Relaxed structures: Fm-3m Ag(111) on Cmc21 BaZnF4(110)

12 cells of Ag(111) on 2 of BaZnF4(110), with [10-1] along [001]; the film is strained by −0.2% and −0.4% in the plane and +0.4% along its normal. The learned potential PET-MAD placed the film on the substrate, for up to three pairs of terminations. DFT then relaxed up to 6 Å on each side of the interface, with the rest of the substrate held and the rest of the film rigid, and the same atoms of each slab alone.

The interface (Ag60Ba20F80Zn20), relaxed in r2SCAN+rVV10:
180
Lattice="5.7647 0 0 0 14.933 0 0 0 46.08" pbc="T T F"
F 2.773 2.723 7.135
F 2.773 10.19 7.135
Zn 2.816 1.023 7.856
Zn 2.816 8.49 7.856
F 1.517 7.115 8.015
F 4.244 7.26 7.965
F 1.517 14.582 8.015
F 4.244 14.726 7.965
Ba 2.987 4.802 8.72
Ba 2.987 12.268 8.72
F 5.356 3.62 9.228
F 5.356 11.086 9.228
F 2.653 1.682 9.752
F 2.653 9.149 9.752
Ba 5.761 0.742 9.94
Ba 5.761 8.209 9.94
F 1.37 5.626 10.599
F 4.383 6.074 10.576
F 1.37 13.093 10.599
F 4.383 13.54 10.576
Zn 5.554 4.506 11.024
Zn 5.554 11.973 11.024
F 3.632 3.753 11.344
F 3.632 11.219 11.344
F 0.818 2.929 11.595
F 0.818 10.396 11.595
Zn 2.676 2.103 11.818
Zn 2.676 9.569 11.818
F 4.244 0.969 12.089
F 4.244 8.436 12.089
F 1.477 0.549 12.19
F 1.477 8.015 12.19
Ba 2.863 5.901 12.832
Ba 2.863 13.368 12.832
F 5.519 4.965 13.132
F 5.519 12.431 13.132
F 2.636 2.837 13.757
F 2.636 10.304 13.757
Ba 5.754 1.911 14.03
Ba 5.754 9.377 14.03
F 4.358 7.247 14.656
F 4.358 14.713 14.656
F 1.354 6.859 14.77
F 1.354 14.325 14.77
Zn 5.557 5.725 15.104
Zn 5.557 13.191 15.104
F 3.696 4.879 15.353
F 3.696 12.345 15.353
F 0.813 4.112 15.578
F 0.813 11.578 15.578
Zn 2.674 3.266 15.827
Zn 2.674 10.732 15.827
F 4.236 2.132 16.16
F 4.236 9.598 16.16
F 1.475 1.744 16.274
F 1.475 9.21 16.274
Ba 2.872 7.08 16.901
Ba 2.872 14.546 16.901
F 5.519 6.153 17.174
F 5.519 13.62 17.174
F 2.636 4.026 17.799
F 2.636 11.492 17.799
Ba 5.754 3.099 18.072
Ba 5.754 10.566 18.072
F 4.358 0.969 18.698
F 4.358 8.435 18.698
F 1.354 0.581 18.812
F 1.354 8.047 18.812
Zn 5.557 6.913 19.146
Zn 5.557 14.38 19.146
F 3.696 6.067 19.394
F 3.696 13.534 19.394
F 0.813 5.3 19.62
F 0.813 12.767 19.62
Zn 2.674 4.454 19.869
Zn 2.674 11.921 19.869
F 4.236 3.32 20.202
F 4.236 10.787 20.202
F 1.475 2.932 20.316
F 1.475 10.399 20.316
Ba 2.872 0.802 20.943
Ba 2.872 8.268 20.943
F 5.519 7.342 21.215
F 5.519 14.808 21.215
F 2.636 5.214 21.841
F 2.636 12.681 21.841
Ba 5.713 4.266 22.123
Ba 0.018 11.756 22.123
F 4.284 2.165 22.782
F 4.389 9.605 22.791
F 1.299 1.748 22.868
F 1.431 9.227 22.855
Zn 5.496 0.637 23.169
Zn 5.617 8.121 23.158
F 3.684 14.713 23.361
F 0.758 6.445 23.574
F 3.804 7.214 23.553
F 0.801 13.992 23.703
Zn 2.627 5.625 23.923
Zn 2.749 13.075 23.914
F 1.402 4.086 24.332
F 4.181 4.472 24.306
F 4.347 11.973 24.266
F 1.532 11.565 24.357
Ba 2.703 1.922 25.064
Ba 2.921 9.392 25.085
F 5.325 1.137 25.27
F 0.193 8.626 25.255
F 2.366 6.383 25.757
F 2.77 13.792 25.76
Ba 5.644 5.608 26.058
Ba 0.145 12.988 26.111
F 4.483 10.786 26.829
F 4.17 3.162 26.912
F 1.171 3.313 26.935
F 1.462 10.526 27.009
F 4.346 7.873 27.108
F 1.123 0.429 27.243
Zn 5.614 1.896 27.151
Zn 5.702 9.296 27.174
Ag 2.248 0.727 29.444
Ag 3.712 3.233 29.413
Ag 3.681 8.198 29.445
Ag 2.212 10.701 29.399
Ag 5.083 0.724 29.533
Ag 0.826 3.238 29.488
Ag 2.248 5.728 29.483
Ag 0.81 8.193 29.488
Ag 5.093 10.697 29.508
Ag 3.675 13.184 29.497
Ag 5.141 5.718 29.577
Ag 0.785 13.177 29.593
Ag 0.805 1.567 31.839
Ag 3.66 1.579 31.834
Ag 2.258 4.054 31.821
Ag 2.259 9.038 31.816
Ag 5.12 9.027 31.846
Ag 3.66 11.514 31.828
Ag 5.126 4.042 31.854
Ag 0.816 6.548 31.877
Ag 3.68 6.556 31.855
Ag 0.801 11.502 31.861
Ag 2.241 14.026 31.861
Ag 5.113 14.01 31.887
Ag 2.242 2.376 34.205
Ag 5.124 2.376 34.205
Ag 0.801 4.864 34.205
Ag 3.683 4.864 34.205
Ag 2.242 7.353 34.205
Ag 5.124 7.353 34.205
Ag 0.801 9.842 34.205
Ag 3.683 9.842 34.205
Ag 2.242 12.331 34.205
Ag 5.124 12.331 34.205
Ag 0.801 14.82 34.205
Ag 3.683 14.82 34.205
Ag 2.243 0.719 36.562
Ag 5.125 0.719 36.562
Ag 0.802 3.208 36.562
Ag 3.684 3.208 36.562
Ag 2.243 5.697 36.562
Ag 5.125 5.697 36.562
Ag 0.802 8.186 36.562
Ag 3.684 8.186 36.562
Ag 2.243 10.675 36.562
Ag 5.125 10.675 36.562
Ag 0.802 13.163 36.562
Ag 3.684 13.163 36.562
Ag 0.802 1.545 38.93
Ag 3.684 1.545 38.93
Ag 2.243 4.034 38.93
Ag 5.125 4.034 38.93
Ag 0.802 6.523 38.93
Ag 3.684 6.523 38.93
Ag 2.243 9.012 38.93
Ag 5.125 9.012 38.93
Ag 0.802 11.501 38.93
Ag 3.684 11.501 38.93
Ag 2.243 13.989 38.93
Ag 5.125 13.989 38.93

The strained slab of Fm-3m Ag(111) alone (Ag60), relaxed in r2SCAN+rVV10:
60
Lattice="5.7647 0 0 0 14.933 0 0 0 23.04" pbc="T T F"
Ag 2.257 0.742 6.798
Ag 5.141 0.741 6.799
Ag 0.82 3.228 6.796
Ag 3.7 3.229 6.797
Ag 2.259 5.718 6.797
Ag 5.141 5.718 6.799
Ag 0.816 8.208 6.797
Ag 3.699 8.207 6.796
Ag 2.255 10.695 6.795
Ag 5.138 10.695 6.797
Ag 0.816 13.186 6.8
Ag 3.697 13.185 6.796
Ag 0.817 1.566 9.167
Ag 3.698 1.569 9.168
Ag 2.26 4.058 9.165
Ag 5.142 4.056 9.168
Ag 0.82 6.545 9.168
Ag 3.7 6.546 9.167
Ag 2.26 9.036 9.166
Ag 5.141 9.034 9.167
Ag 0.817 11.521 9.167
Ag 3.698 11.523 9.167
Ag 2.258 14.015 9.168
Ag 5.139 14.013 9.169
Ag 2.257 2.393 11.52
Ag 5.14 2.393 11.52
Ag 0.816 4.882 11.52
Ag 3.698 4.882 11.52
Ag 2.257 7.371 11.52
Ag 5.14 7.371 11.52
Ag 0.816 9.86 11.52
Ag 3.698 9.86 11.52
Ag 2.257 12.348 11.52
Ag 5.14 12.348 11.52
Ag 0.816 14.837 11.52
Ag 3.698 14.837 11.52
Ag 2.259 0.737 13.878
Ag 5.141 0.737 13.878
Ag 0.817 3.226 13.878
Ag 3.7 3.226 13.878
Ag 2.259 5.715 13.878
Ag 5.141 5.715 13.878
Ag 0.817 8.203 13.878
Ag 3.7 8.203 13.878
Ag 2.259 10.692 13.878
Ag 5.141 10.692 13.878
Ag 0.817 13.181 13.878
Ag 3.7 13.181 13.878
Ag 0.817 1.563 16.245
Ag 3.7 1.563 16.245
Ag 2.259 4.052 16.245
Ag 5.141 4.052 16.245
Ag 0.817 6.54 16.245
Ag 3.7 6.54 16.245
Ag 2.259 9.029 16.245
Ag 5.141 9.029 16.245
Ag 0.817 11.518 16.245
Ag 3.7 11.518 16.245
Ag 2.259 14.007 16.245
Ag 5.141 14.007 16.245

The interface (Ag60Ba20F80Zn20), relaxed in r2SCAN+rVV10:
180
Lattice="5.7647 0 0 0 14.933 0 0 0 44.8" pbc="T T F"
F 2.634 0.116 6.827
F 2.634 7.583 6.827
Ba 0.085 6.824 7.079
Ba 0.085 14.29 7.079
F 4.396 4.8 7.491
F 4.396 12.267 7.491
F 1.274 4.52 7.601
F 1.274 11.987 7.601
Zn 5.57 3.393 8.145
Zn 5.57 10.86 8.145
F 0.803 1.718 8.272
F 0.803 9.185 8.272
F 3.878 2.395 8.376
F 3.878 9.861 8.376
Zn 2.718 0.856 8.654
Zn 2.718 8.323 8.654
F 4.282 7.144 9.092
F 4.282 14.611 9.092
F 1.469 6.858 9.265
F 1.469 14.325 9.265
Ba 2.869 4.675 9.724
Ba 2.869 12.142 9.724
F 5.593 3.765 10.117
F 5.593 11.232 10.117
F 2.584 1.666 10.676
F 2.584 9.133 10.676
Ba 5.748 0.733 10.994
Ba 5.748 8.199 10.994
F 4.364 6.037 11.603
F 4.364 13.503 11.603
F 1.377 5.622 11.72
F 1.377 13.089 11.72
Zn 5.557 4.536 12.066
Zn 5.557 12.003 12.066
F 3.696 3.69 12.314
F 3.696 11.157 12.314
F 0.813 2.923 12.54
F 0.813 10.39 12.54
Zn 2.674 2.077 12.789
Zn 2.674 9.544 12.789
F 4.236 0.943 13.122
F 4.236 8.41 13.122
F 1.475 0.555 13.236
F 1.475 8.022 13.236
Ba 2.872 5.891 13.863
Ba 2.872 13.358 13.863
F 5.519 4.965 14.135
F 5.519 12.431 14.135
F 2.636 2.837 14.761
F 2.636 10.304 14.761
Ba 5.754 1.911 15.033
Ba 5.754 9.377 15.033
F 4.358 7.247 15.66
F 4.358 14.713 15.66
F 1.354 6.859 15.774
F 1.354 14.325 15.774
Zn 5.557 5.725 16.107
Zn 5.557 13.191 16.107
F 3.696 4.879 16.356
F 3.696 12.345 16.356
F 0.813 4.112 16.581
F 0.813 11.578 16.581
Zn 2.674 3.266 16.83
Zn 2.674 10.732 16.83
F 4.236 2.132 17.164
F 4.236 9.598 17.164
F 1.475 1.744 17.278
F 1.475 9.21 17.278
Ba 2.872 7.08 17.904
Ba 2.872 14.546 17.904
F 5.519 6.153 18.177
F 5.519 13.62 18.177
F 2.636 4.026 18.802
F 2.636 11.492 18.802
Ba 5.754 3.099 19.075
Ba 5.754 10.566 19.075
F 4.358 0.969 19.701
F 4.358 8.435 19.701
F 1.354 0.581 19.815
F 1.354 8.047 19.815
Zn 5.557 6.913 20.149
Zn 5.557 14.38 20.149
F 3.696 6.067 20.398
F 3.696 13.534 20.398
F 0.813 5.3 20.623
F 0.813 12.767 20.623
Zn 2.674 4.454 20.872
Zn 2.674 11.921 20.872
F 4.272 3.389 21.207
F 4.27 10.85 21.198
F 1.494 2.946 21.299
F 1.491 10.415 21.306
Ba 2.858 0.763 21.919
Ba 2.846 8.23 21.919
F 5.487 7.297 22.249
F 5.494 14.777 22.238
F 2.686 5.183 22.859
F 2.718 12.633 22.86
Ba 5.753 4.353 23.192
Ba 5.735 11.816 23.191
F 4.378 2.129 23.596
F 4.338 9.6 23.593
F 1.354 1.906 23.728
F 1.302 9.356 23.731
Zn 5.62 0.675 24.215
Zn 5.574 8.131 24.224
F 1.092 14.146 24.544
F 1.049 6.678 24.609
F 3.737 7.242 24.581
F 3.787 14.699 24.605
Zn 2.695 5.611 24.871
Zn 2.708 13.075 24.867
F 4.173 4.458 25.343
F 4.153 11.904 25.357
F 1.482 4.218 25.475
F 1.45 11.704 25.464
Ba 2.928 2.136 25.695
Ba 2.87 9.604 25.692
F 5.636 1.445 26.067
F 5.491 8.912 26.073
Ag 0.564 1.818 28.521
Ag 4.903 4.317 28.522
Ag 0.624 6.793 28.529
Ag 4.983 9.284 28.55
Ag 0.644 11.781 28.499
Ag 4.923 14.259 28.53
Ag 2.027 4.312 28.554
Ag 3.483 6.794 28.556
Ag 3.517 11.782 28.573
Ag 2.06 14.263 28.552
Ag 3.462 1.805 28.782
Ag 2.077 9.273 28.765
Ag 0.61 0.166 30.91
Ag 0.589 5.145 30.916
Ag 3.488 5.127 30.928
Ag 4.936 7.628 30.915
Ag 2.053 12.595 30.928
Ag 4.96 12.611 30.915
Ag 3.5 0.124 30.982
Ag 2.011 2.664 30.966
Ag 4.945 2.661 30.961
Ag 2.046 7.595 30.978
Ag 0.603 10.13 30.959
Ag 3.53 10.127 30.966
Ag 2.052 0.962 33.299
Ag 4.935 0.962 33.299
Ag 0.611 3.45 33.299
Ag 3.493 3.45 33.299
Ag 2.052 5.939 33.299
Ag 4.935 5.939 33.299
Ag 0.611 8.428 33.299
Ag 3.493 8.428 33.299
Ag 2.052 10.917 33.299
Ag 4.935 10.917 33.299
Ag 0.611 13.406 33.299
Ag 3.493 13.406 33.299
Ag 0.612 1.794 35.656
Ag 3.495 1.794 35.656
Ag 2.053 4.283 35.656
Ag 4.936 4.283 35.656
Ag 0.612 6.772 35.656
Ag 3.495 6.772 35.656
Ag 2.053 9.261 35.656
Ag 4.936 9.261 35.656
Ag 0.612 11.749 35.656
Ag 3.495 11.749 35.656
Ag 2.053 14.238 35.656
Ag 4.936 14.238 35.656
Ag 0.612 0.131 38.023
Ag 3.495 0.131 38.023
Ag 2.054 2.62 38.023
Ag 4.936 2.62 38.023
Ag 0.612 5.109 38.023
Ag 3.495 5.109 38.023
Ag 2.054 7.598 38.023
Ag 4.936 7.598 38.023
Ag 0.612 10.087 38.023
Ag 3.495 10.087 38.023
Ag 2.054 12.575 38.023
Ag 4.936 12.575 38.023
